Relaxed surfaces of AgCd2AlS4 (Pmn21)

Miller indices refer to the conventional cell with roughly a = 8.2 Å, b = 6.9 Å, c = 6.6 Å. A slab's termination, or an adsorbate's site, needn't be the most stable one. Unless it was free, the lattice is the bulk crystal's, which may come from another functional.

A (110) slab (4 Ag, 4 Al, 8 Cd and 16 S atoms), relaxed in r2SCAN:
32
Lattice="6.6231 0 0 0 10.6857 0 0 0 23.9647" pbc="T T F"
S 0.753 10.218 7.237
S 4.139 7.3 7.667
Ag 3.035 9.501 7.784
Cd 6.392 8.153 8.091
S 0.745 2.936 8.446
Al 0.086 0.836 8.911
S 4.409 0.773 8.888
Cd 3.129 2.884 9.007
S 1.138 6.693 9.64
Al 3.395 6.771 9.689
Cd 0.037 4.516 10.289
S 4.127 4.71 10.34
S 0.797 0.064 10.946
Cd 3.352 10.543 11.034
S 4.133 8.159 11.336
Ag 0.072 8.3 11.324
Ag 3.383 3.734 12.641
S 0.821 3.874 12.628
Cd 0.041 1.491 12.931
S 4.108 1.283 13.018
S 0.816 7.324 13.625
Cd 3.349 7.517 13.676
Al 0.084 5.263 14.276
S 4.449 5.34 14.324
Cd 6.44 9.149 14.958
Al 3.398 0.512 15.054
S 1.098 0.574 15.077
S 4.056 9.097 15.519
Cd 3.081 3.88 15.873
Ag 6.347 2.533 16.181
S 0.827 4.733 16.298
S 4.065 1.815 16.727

A (010) slab (4 Ag, 4 Al, 8 Cd and 16 S atoms), relaxed in r2SCAN:
32
Lattice="6.6231 0 0 0 8.1561 0 0 0 25.7857" pbc="T T F"
S 4.002 2.212 7.046
S 4.002 5.945 7.046
Cd 6.274 2.052 7.842
Cd 6.274 6.104 7.842
S 1.091 4.078 8.073
Al 3.376 4.078 8.103
Ag 3.441 0 8.172
S 0.861 0 8.612
S 4.103 4.078 10.293
Ag 0.048 4.078 10.447
Al 0.085 0 10.746
S 4.452 0 10.651
Cd 3.364 2.057 11.633
Cd 3.364 6.099 11.633
S 0.811 1.908 11.706
S 0.811 6.248 11.706
S 4.123 2.17 14.079
S 4.123 5.986 14.079
Cd 0.053 2.021 14.153
Cd 0.053 6.135 14.153
Al 3.397 4.078 15.04
S 1.141 4.078 15.135
Ag 3.359 0 15.339
S 0.791 0 15.493
S 4.172 4.078 17.173
Ag 0.13 4.078 17.613
Al 0.065 0 17.683
S 4.403 0 17.712
Cd 2.963 2.026 17.943
Cd 2.963 6.13 17.943
S 0.691 1.867 18.739
S 0.691 6.29 18.739

A (120) slab (8 Ag, 8 Al, 16 Cd and 32 S atoms), relaxed in r2SCAN:
64
Lattice="6.6231 0 0 0 17.713 0 0 0 28.0821" pbc="T T F"
S 4.129 4.357 7.142
S 0.729 7.281 7.543
Cd 6.382 5.043 7.777
Ag 2.983 6.392 7.865
S 4.056 0.958 8.628
Al 3.429 3.088 8.84
S 1.146 3.151 8.762
Cd 6.338 1.224 9.378
Al 0.078 8.006 9.538
S 4.4 7.978 9.495
S 0.743 10.146 9.782
Cd 3.136 9.944 10.289
S 4.041 14.674 10.295
Ag 3.45 17.143 10.556
S 4.14 4.001 10.841
Ag 0.092 4.11 10.924
Cd 6.295 15.185 11.018
S 0.88 17.363 10.958
Cd 3.354 6.375 11.192
S 0.795 6.608 11.206
Cd 0.013 11.131 11.99
S 4.105 11.385 12.054
S 1.094 13.424 12.076
Al 3.35 13.55 12.077
S 4.45 0.451 12.8
Al 0.082 0.514 12.903
Cd 3.366 2.731 12.887
S 0.811 2.646 12.992
S 4.109 7.261 13.498
Cd 0.042 7.409 13.497
Ag 3.344 9.707 13.9
S 0.783 9.789 14.015
S 4.094 14.37 14.067
Ag 0.033 14.453 14.182
Cd 3.354 16.751 14.585
S 0.797 16.899 14.584
S 4.122 3.8 15.09
Cd 0.054 3.715 15.195
Al 3.393 5.932 15.179
S 1.138 5.996 15.283
Al 0.038 10.61 16.005
S 4.405 10.735 16.007
S 0.793 12.774 16.029
Cd 3.324 13.028 16.092
Cd 0.042 0.072 16.89
S 4.107 17.551 16.876
S 4.192 6.797 17.124
Cd 2.984 8.974 17.064
Ag 3.404 2.337 17.158
S 0.828 2.445 17.241
Ag 0.138 7.016 17.526
S 0.729 9.486 17.787
Cd 6.447 14.216 17.793
S 4.054 14.013 18.3
Al 3.389 16.154 18.544
S 1.088 16.181 18.587
Cd 3.026 5.222 18.704
Al 0.118 3.359 19.242
S 4.457 3.295 19.32
S 0.745 5.488 19.454
Ag 6.295 0.054 20.217
Cd 3.071 1.403 20.305
S 4.04 16.878 20.539
S 0.817 2.089 20.94

A (230) slab (12 Ag, 12 Al, 24 Cd and 48 S atoms), relaxed in r2SCAN with the first 50 atoms held:
96
Lattice="6.6231 0 0 0 28.0953 0 0 0 28.3468" pbc="T T F"
S 4.064 11.312 11.149
Cd 6.604 11.15 11.231
Al 0.01 18.2 11.229
S 0.752 20.335 11.186
Cd 6.604 25.238 11.208
Ag 3.317 27.561 11.222
S 4.377 18.218 11.261
S 4.064 25.084 11.304
S 0.759 27.648 11.376
S 4.071 14.495 12.963
S 0.752 17.059 13.034
Cd 3.292 2.897 13.107
Ag 0.005 14.582 13.117
Cd 3.292 16.905 13.13
S 1.065 23.925 13.077
Al 3.322 23.943 13.109
Al 0.01 0.6 13.233
S 0.752 2.735 13.19
Cd 6.604 7.639 13.213
Ag 3.317 9.961 13.226
Cd 6.604 21.647 13.235
S 4.064 21.808 13.153
S 4.377 0.619 13.266
S 4.064 7.485 13.308
S 0.759 10.048 13.38
S 4.071 24.991 14.967
S 0.752 27.555 15.038
S 1.065 6.326 15.081
Al 3.322 6.344 15.114
Cd 3.292 13.393 15.112
Ag 0.005 25.078 15.121
Cd 3.292 27.401 15.134
Cd 6.604 4.047 15.239
S 4.064 4.209 15.157
Al 0.01 11.096 15.237
S 0.752 13.232 15.194
Cd 6.604 18.135 15.217
Ag 3.317 20.458 15.23
S 4.377 11.115 15.27
S 4.064 17.981 15.313
S 0.759 20.544 15.384
S 4.071 7.392 16.971
S 0.752 9.956 17.043
Ag 0.005 7.479 17.125
Cd 3.292 9.802 17.138
S 1.065 16.822 17.085
Al 3.322 16.84 17.118
Cd 3.292 23.889 17.116
S 4.064 14.705 17.161
S 0.752 23.728 17.198
S 4.051 3.845 7.188
S 0.665 6.815 7.277
Cd 6.291 4.63 7.735
Ag 2.912 5.948 7.689
Al 3.346 2.805 9.033
S 1.063 2.891 8.958
S 3.944 0.658 9.053
S 0.649 9.901 9.128
S 4.339 7.641 9.18
Al 0.014 7.739 9.188
S 4.049 14.422 9.189
S 0.666 17.287 9.312
Cd 3.034 9.679 9.598
Cd 6.242 1.029 9.684
Cd 6.335 15.08 9.759
Ag 2.97 16.566 9.759
S 4.07 3.926 10.928
Ag 0.026 4.06 11.028
S 0.745 6.573 11.021
Cd 3.305 6.332 11.125
S 1.066 13.419 11.078
Al 3.327 13.465 11.054
Cd 3.11 20.257 11.557
Cd 6.422 14.783 16.79
Cd 6.616 0.613 17.221
S 4.056 0.371 17.326
Ag 3.337 2.884 17.319
Al 0.015 21.575 17.292
S 4.377 21.621 17.269
S 0.759 3.018 17.419
Ag 6.282 18.474 18.588
Cd 3.023 19.96 18.588
Cd 2.93 5.915 18.663
Cd 6.345 25.361 18.749
S 3.978 17.753 19.035
S 0.737 20.618 19.158
S 3.961 25.139 19.218
Al 3.325 27.301 19.159
S 1.028 27.399 19.167
Al 0.035 4.139 19.314
S 0.632 6.287 19.293
S 4.375 4.053 19.389
Cd 2.979 2.314 20.612
Ag 6.223 0.996 20.658
S 3.977 0.13 21.07
S 0.74 3.1 21.159
